Relaxed structures from a DFT study of interstitial H near the interface of orthorhombic Hf0.5Zr0.5O2(100) on amorphous SiO2

They can include metastable forms and reference structures, such as a clean host or a free molecule. Learned potentials proposed many of the starting structures, and made any amorphous part.

A periodic cell (HHf50O348Si74Zr50, charge -1), relaxed in HSE06:
523
Lattice="11.3553 11.343 0 -11.2586 11.343 0 0 0 25.8547" pbc="T T T"
O -1.595 7.985 0.011
O -0.111 10.247 0.047
O -1.53 19.29 0.042
O 2.997 17.321 0.091
O -0.017 21.547 0.07
O 2.878 5.976 0.164
O -6.314 7.649 0.232
O 4.943 7.617 0.229
O 7.274 8.772 0.221
O -4.495 12.406 0.197
O 6.769 12.419 0.204
O 0.351 6.767 0.332
O -4.005 8.865 0.251
O -1.925 13.236 0.289
O 9.35 13.212 0.303
O 0.463 18.119 0.32
O -8.821 10.904 0.38
O 2.44 10.904 0.373
O -6.347 15.474 0.412
O 4.95 15.421 0.467
Zr -2.205 4.125 0.966
Hf 1.094 4.959 0.97
Hf -7.718 9.261 1.038
Zr 2.462 13.132 0.96
Zr -8.851 13.157 0.968
Zr -2.095 15.461 0.97
Hf 1.255 16.347 1.032
Hf 3.575 9.318 1.096
Zr 0.003 8.59 1.206
Zr 0.042 19.903 1.244
Zr 4.642 5.833 1.311
Zr 6.853 10.637 1.254
Zr -4.467 10.682 1.303
Zr 4.704 17.162 1.324
Hf -3.065 7.417 1.404
Hf -0.791 11.937 1.446
Hf 10.497 11.918 1.44
Hf -5.336 14.125 1.373
Hf -3.027 18.719 1.403
Hf 5.923 14.081 1.49
O 8.85 10.649 1.7
O 4.31 12.836 1.719
O -2.507 10.756 1.764
O -7.016 12.962 1.791
O -0.405 3.701 1.854
O -4.691 6.27 1.88
O 1.869 8.459 1.9
O -0.299 15.084 1.879
O -4.67 17.542 1.881
O 1.942 19.802 1.877
O -6.011 10.072 2.394
O 5.29 10.052 2.364
O -3.572 14.663 2.445
O 0.92 1.08 2.463
O 2.006 3.388 2.452
O 0.967 12.424 2.457
O 2.096 14.675 2.475
O 7.698 14.675 2.487
O 3.053 16.901 2.523
O -2.411 5.613 2.594
O -1.393 7.936 2.567
O -2.376 16.942 2.605
O -1.376 19.262 2.583
O 3.185 5.568 2.656
O -7.128 7.847 2.67
O 4.153 7.886 2.667
O -0.264 10.226 2.695
O 6.734 12.081 2.718
O -0.212 21.555 2.715
O -4.785 12.351 2.761
O 0.705 6.148 2.939
O 7.474 8.715 2.948
O 0.708 17.559 2.948
O -3.816 8.74 2.955
O 3.03 10.765 3.031
O -5.97 15.389 3.009
O 5.265 15.763 2.96
O -1.539 1.61 3.102
O -8.294 10.757 3.054
O -1.466 12.985 3.104
H 5.57 13.726 3.435
Zr 0.232 2.835 3.617
Zr 2.418 7.319 3.62
Zr -6.677 11.852 3.618
Zr 4.757 11.938 3.599
Zr 0.304 14.18 3.633
Zr 2.46 18.672 3.61
Zr -4.244 5.166 3.655
Zr -2.025 9.708 3.731
Zr 9.262 9.701 3.716
Zr -4.209 16.459 3.659
Hf 5.636 8.611 3.95
Hf 3.421 4.074 4.023
Hf -0.997 6.304 4.023
Hf -5.649 8.6 3.969
Hf -10.053 10.885 3.996
Hf 1.302 10.879 3.974
Hf -3.308 13.162 4.028
Hf 7.948 13.157 4.034
Hf 3.465 15.417 3.99
Hf -0.977 17.652 4.037
O -0.955 4.251 4.53
O 5.833 6.541 4.478
O -5.41 6.597 4.536
O 1.261 8.794 4.506
O -3.182 11.12 4.544
O -7.743 13.337 4.477
O 3.494 13.321 4.487
O -0.912 15.594 4.541
O 1.319 20.139 4.51
O 8.179 11.1 4.612
O 0.511 1.284 5.032
O -6.229 10.351 5.028
O 5.082 10.36 5.02
O 0.564 12.62 5.034
O 2.762 5.817 5.121
O -1.727 8.098 5.054
O -3.955 14.907 5.069
O 7.329 14.932 5.08
O 2.838 17.154 5.067
O -1.687 19.445 5.071
O 1.683 3.55 5.239
O -2.813 5.837 5.233
O 1.715 14.914 5.239
O -2.791 17.172 5.237
O -7.351 8.087 5.272
O 3.953 8.088 5.265
O -0.59 10.377 5.28
O -0.515 21.716 5.29
O -5.053 12.646 5.353
O 6.276 12.607 5.375
O 0.2 6.542 5.715
O 6.966 8.816 5.667
O -4.314 8.855 5.67
O -8.82 11.102 5.727
O 2.459 11.082 5.742
O 9.227 13.392 5.749
O -6.565 15.614 5.713
O 4.736 15.604 5.702
O 0.253 17.887 5.719
O -2.071 13.381 5.757
Zr -2.202 4.088 6.296
Zr 4.581 6.353 6.276
Zr 0.085 8.639 6.266
Zr -4.441 10.899 6.29
Zr 6.874 10.858 6.299
Zr -8.952 13.146 6.289
Zr 2.365 13.146 6.273
Zr -2.145 15.428 6.303
Zr 4.635 17.688 6.273
Zr 0.131 19.979 6.275
Hf -3.184 7.439 6.588
Hf -7.649 9.687 6.613
Hf 3.659 9.691 6.602
Hf -0.881 11.979 6.605
Hf 10.403 11.98 6.602
Hf -3.135 18.776 6.598
Hf 1.366 5.14 6.656
Hf -5.399 14.232 6.667
Hf 5.908 14.232 6.664
Hf 1.413 16.484 6.651
O -4.88 6.259 7.128
O 1.929 8.574 7.134
O -4.832 17.595 7.12
O 1.975 19.931 7.143
O -0.363 4.004 7.178
O -2.626 10.865 7.193
O 8.683 10.863 7.218
O -7.125 13.111 7.199
O 4.186 13.103 7.198
O -0.31 15.354 7.186
O 0.815 1.146 7.588
O -1.414 7.972 7.638
O 0.871 12.494 7.601
O -1.362 19.312 7.65
O 3.147 5.672 7.689
O 5.405 10.247 7.661
O -5.899 10.254 7.653
O -3.632 14.793 7.725
O 7.673 14.793 7.729
O 3.188 17.028 7.669
O -2.536 5.707 7.848
O -0.267 10.229 7.827
O -0.222 21.57 7.836
O 1.987 3.405 7.942
O -7.032 7.998 7.875
O 4.277 7.994 7.867
O 2.039 14.757 7.944
O -2.484 17.047 7.85
O -4.738 12.522 7.994
O 6.568 12.519 8.005
O 0.761 6.289 8.338
O -3.783 8.594 8.324
O 7.523 8.599 8.32
O 0.811 17.634 8.341
O -1.536 1.781 8.424
O -8.233 10.845 8.375
O 3.076 10.838 8.376
O -1.483 13.128 8.424
O -6.011 15.325 8.422
O 5.291 15.333 8.412
Zr 0.174 2.896 8.944
Zr -4.363 5.238 8.912
Zr 2.504 7.448 8.869
Zr -2.077 9.753 8.88
Zr 9.234 9.752 8.893
Zr 0.231 14.239 8.948
Zr -4.316 16.578 8.912
Zr 2.551 18.789 8.875
Zr -6.514 11.998 8.961
Zr 4.79 11.995 8.961
Hf -10.083 10.835 9.143
Hf 1.226 10.842 9.14
Hf -1.094 6.435 9.174
Hf -1.041 17.776 9.181
Hf 3.425 4.054 9.345
Hf -5.598 8.724 9.287
Hf 5.706 8.726 9.286
Hf 3.477 15.393 9.348
Hf -3.321 13.287 9.351
Hf 7.981 13.288 9.354
O -5.596 6.633 9.692
O 5.714 6.633 9.688
O 1.224 8.789 9.653
O 1.271 20.127 9.663
O -0.986 4.376 9.829
O -0.931 15.718 9.837
O -2.991 11.299 9.983
O 8.323 11.302 10
O -7.711 13.331 10.002
O 3.594 13.332 10.001
O 0.656 1.232 10.093
O 0.695 12.576 10.106
O -1.697 8.174 10.228
O -6.127 10.488 10.244
O 2.79 17.185 10.249
O -1.648 19.514 10.237
O 2.739 5.845 10.251
O 5.173 10.486 10.252
O -2.887 5.993 10.402
O -0.583 10.396 10.36
O -3.948 15.068 10.413
O 7.355 15.07 10.414
O -2.838 17.333 10.403
O -0.532 21.739 10.369
O 3.899 8.22 10.544
O 1.612 3.561 10.627
O -7.409 8.222 10.555
O -5.053 12.817 10.639
O 6.253 12.817 10.648
O 1.663 14.902 10.636
O -4.276 8.982 10.943
O 7.033 8.983 10.941
O 0.016 6.577 11.006
O -6.588 15.672 11.046
O 4.719 15.671 11.049
O 0.068 17.919 11.013
O -2.141 2.238 11.148
O -9.032 10.863 11.121
O 2.28 10.869 11.118
O -2.091 13.578 11.145
Zr 4.463 6.424 11.439
Zr 0.134 8.685 11.436
Zr 4.511 17.77 11.444
Zr 0.18 20.029 11.448
Zr -2.26 4.301 11.491
Zr -9.081 12.911 11.508
Zr 2.227 12.913 11.514
Zr -2.21 15.641 11.493
Zr -4.562 10.987 11.683
Zr 6.74 10.988 11.689
Hf -1.275 11.774 11.66
Hf 10.015 11.771 11.664
Hf 1.235 5.284 11.842
Hf -3.068 7.582 11.829
Hf -3.022 18.923 11.829
Hf 1.281 16.624 11.852
Hf -5.35 14.41 12.104
Hf 5.956 14.412 12.111
O -4.917 6.408 12.154
O 6.39 6.403 12.152
O 1.822 8.265 12.285
Hf -7.957 9.525 12.316
Hf 3.357 9.522 12.298
O 1.865 19.613 12.302
O -0.441 4.015 12.513
O -0.394 15.354 12.526
O 0.266 1.503 12.589
O -2.849 11.15 12.598
O 8.447 11.154 12.614
O 0.32 12.847 12.601
O 3.008 5.835 12.823
O 3.05 17.189 12.827
O -1.412 8.21 12.877
O -0.339 10.354 12.937
O -1.368 19.55 12.883
O -0.306 21.699 12.945
O -2.523 5.831 12.989
O -7.798 12.353 12.969
O 3.507 12.366 12.977
O -2.477 17.172 12.989
O -6.142 10.418 13.082
O 5.16 10.423 13.083
O -5.181 12.634 13.139
O 6.121 12.639 13.147
O -6.685 7.765 13.183
O 4.622 7.765 13.171
O -3.808 15.18 13.229
O 7.501 15.183 13.229
O 1.888 3.29 13.269
O 1.935 14.641 13.286
Si 0.275 2.885 13.401
Si 0.325 14.228 13.417
O -4.01 8.316 13.527
O 7.291 8.314 13.524
Si -5.193 7.27 13.566
Si 6.111 7.267 13.562
O -6.733 14.777 13.566
O 4.577 14.791 13.573
O 0.804 5.87 13.765
Si -6.474 11.872 13.779
Si 4.828 11.876 13.785
O 0.849 17.216 13.772
Si -0.965 9.303 14.012
Si -0.934 20.647 14.019
Si -3.492 5.184 14.14
Si -3.447 16.526 14.139
O -8.599 9.884 14.187
O 2.716 9.878 14.168
Si 2.279 6.14 14.311
Si 2.322 17.497 14.318
Si 3.16 3.523 14.376
Si 3.212 14.881 14.386
O -4.812 6.055 14.612
O -4.769 17.396 14.61
O 0.312 8.746 14.811
O 0.345 20.101 14.825
O -0.283 2.683 14.854
O -0.237 14.016 14.868
O -2.089 9.617 15.132
O 9.19 9.61 15.132
O 2.891 4.903 15.163
O 2.536 7.457 15.185
Si 1.884 8.945 15.166
O 2.945 16.264 15.169
O 2.566 18.812 15.2
Si 1.914 20.302 15.187
O -6.508 12.025 15.407
O 4.795 12.028 15.414
O -2.617 5.004 15.484
O -8.404 13.711 15.473
O 2.918 13.733 15.493
O -2.571 16.35 15.483
O -10.913 11.649 15.978
O 0.401 11.643 15.997
Si -0.249 1.783 16.191
Si -0.216 13.112 16.204
Si -7.17 13.179 16.364
Si 4.153 13.19 16.375
O -1.786 7.365 16.452
O -6.213 14.495 16.533
O 5.131 14.49 16.544
O -1.752 18.71 16.462
Si -2.075 8.955 16.624
O -1.766 12.919 16.614
O 9.56 12.94 16.613
Si -2.059 20.298 16.628
Si -1.899 5.779 16.722
O 1.802 9.559 16.683
Si -1.866 17.124 16.73
O 1.818 20.918 16.706
O -0.503 5.027 17.048
O -0.474 16.367 17.068
Si 0.568 10.493 17.15
Si 0.575 21.855 17.151
O 0.55 2.656 17.291
O 0.568 13.983 17.314
O -3.782 14.416 17.329
O -3.496 9.165 17.426
O 7.776 9.154 17.431
O -0.833 9.679 17.392
O 7.553 14.401 17.375
O -0.824 21.04 17.39
Si -5.243 14.924 17.75
Si 6.091 14.921 17.77
O -7.601 12.742 17.87
O 3.721 12.761 17.883
Si -2.579 13.516 17.871
Si 8.772 13.512 17.895
Si -0.208 3.828 18.11
O -2.676 5.57 18.106
Si -0.193 15.16 18.125
O -5.192 16.5 18.143
O 6.144 16.501 18.147
O -2.658 16.919 18.105
O 0.899 11.306 18.512
O -10.51 11.369 18.504
O -1.543 3.108 18.716
O -3.2 12.299 18.715
O 8.201 12.274 18.739
O -1.543 14.448 18.706
Si -4.205 8.921 18.892
Si 7.059 8.915 18.895
Si -3.97 5.811 19.002
O -5.728 14.094 19.045
Si -3.953 17.152 19.001
O 5.597 14.101 19.067
O -5.816 9.071 19.182
O 5.446 9.057 19.185
O 0.684 4.346 19.322
O -3.979 7.383 19.281
O 7.286 7.379 19.292
Si -7.032 13.191 19.34
O 0.701 15.66 19.345
Si 4.294 13.196 19.355
O 1.279 6.907 19.7
O 1.359 18.212 19.679
O 7.768 9.949 19.912
O -3.485 9.952 19.907
Si 0.327 10.95 19.982
Si -2.8 11.406 19.995
Si 8.514 11.37 20.034
O 0.692 20.697 19.98
Si 0.375 22.26 19.984
O 0.539 9.372 20.103
O -1.223 11.27 20.06
O -6.574 11.879 20.136
O 4.746 11.873 20.136
O 10.075 11.133 20.189
O -3.848 5.057 20.415
Si 1.173 5.439 20.374
O -8.177 8.666 20.431
O 3.071 8.733 20.422
O -7.993 13.997 20.382
O 3.348 13.999 20.412
O -3.825 16.397 20.413
Si 1.213 16.759 20.378
Si 1.54 8.235 20.591
Si -6.576 8.787 20.611
Si 4.677 8.792 20.612
Si 1.631 19.55 20.552
O 2.643 5.094 20.912
O 2.674 16.414 20.935
O -10.248 11.725 21.155
O 1.032 11.784 21.15
O -6.189 15.647 21.244
O -6.02 7.457 21.346
O -3.246 12.194 21.306
O 8.048 12.184 21.32
O 5.126 15.703 21.255
Si 3.546 3.884 21.437
O 5.173 7.438 21.35
Si 3.615 15.237 21.461
O 0.199 5.513 21.669
O -6.229 9.944 21.693
O 5.056 9.936 21.697
Si -6.571 11.509 21.716
Si 4.726 11.505 21.718
Si -4.684 15.937 21.698
Si 6.643 15.948 21.701
O 0.231 16.873 21.662
O 1.062 7.931 22.11
O 1.083 19.302 22.059
O 7.284 14.58 22.241
O -4.01 14.588 22.251
O -7.988 11.755 22.389
O 3.3 11.763 22.369
Si -4.007 12.996 22.446
O -5.505 12.406 22.531
O 5.787 12.398 22.541
Si 7.285 12.99 22.457
Si -9.564 11.954 22.587
Si 1.732 11.999 22.576
O -4.752 5.763 22.833
Si 0.459 6.608 22.845
O -4.769 17.099 22.822
Si 0.514 17.977 22.824
Si -5.772 7.024 22.889
Si 5.451 7.002 22.889
O 3.312 3.646 23.025
O 3.401 14.998 23.052
O 1.368 2.083 23.172
O 1.422 13.474 23.167
O 4.194 18.03 23.615
O -0.9 6.745 23.697
O 4.085 6.656 23.657
O 6.159 8.197 23.737
O -10.054 10.874 23.697
O 1.222 10.913 23.676
O -0.822 18.1 23.711
O -5.076 8.216 23.757
O -3.177 12.744 23.812
O 8.105 12.753 23.829
O 1.716 17.587 23.806
O 1.621 6.207 23.87
Si 2.472 2.822 24.147
Si 2.533 14.182 24.162
Si 2.933 18.282 24.629
Si 2.835 6.934 24.686
O 3.318 13.039 24.961
O -7.965 13.069 24.979
O 2.78 19.806 25.139
O 2.674 8.457 25.18
Si 5.877 8.635 25.248
Si -1.105 6.436 25.293
Si -5.385 8.677 25.258
Si -10.141 11.053 25.287
Si 1.136 11.081 25.265
Si -3.314 13.252 25.315
Si 7.954 13.257 25.334
Si -1.012 17.759 25.304
O 1.842 3.553 25.505
O 1.935 14.909 25.537
O -0.63 4.79 25.553
O -6.059 10.101 25.635
O 5.228 10.067 25.626
O -0.532 16.137 25.571
O -3.798 14.749 25.674
O 7.508 14.766 25.692
O 0.597 1.173 25.797
O -2.654 5.907 25.842
O 0.64 12.546 25.79
O -2.579 17.219 25.844
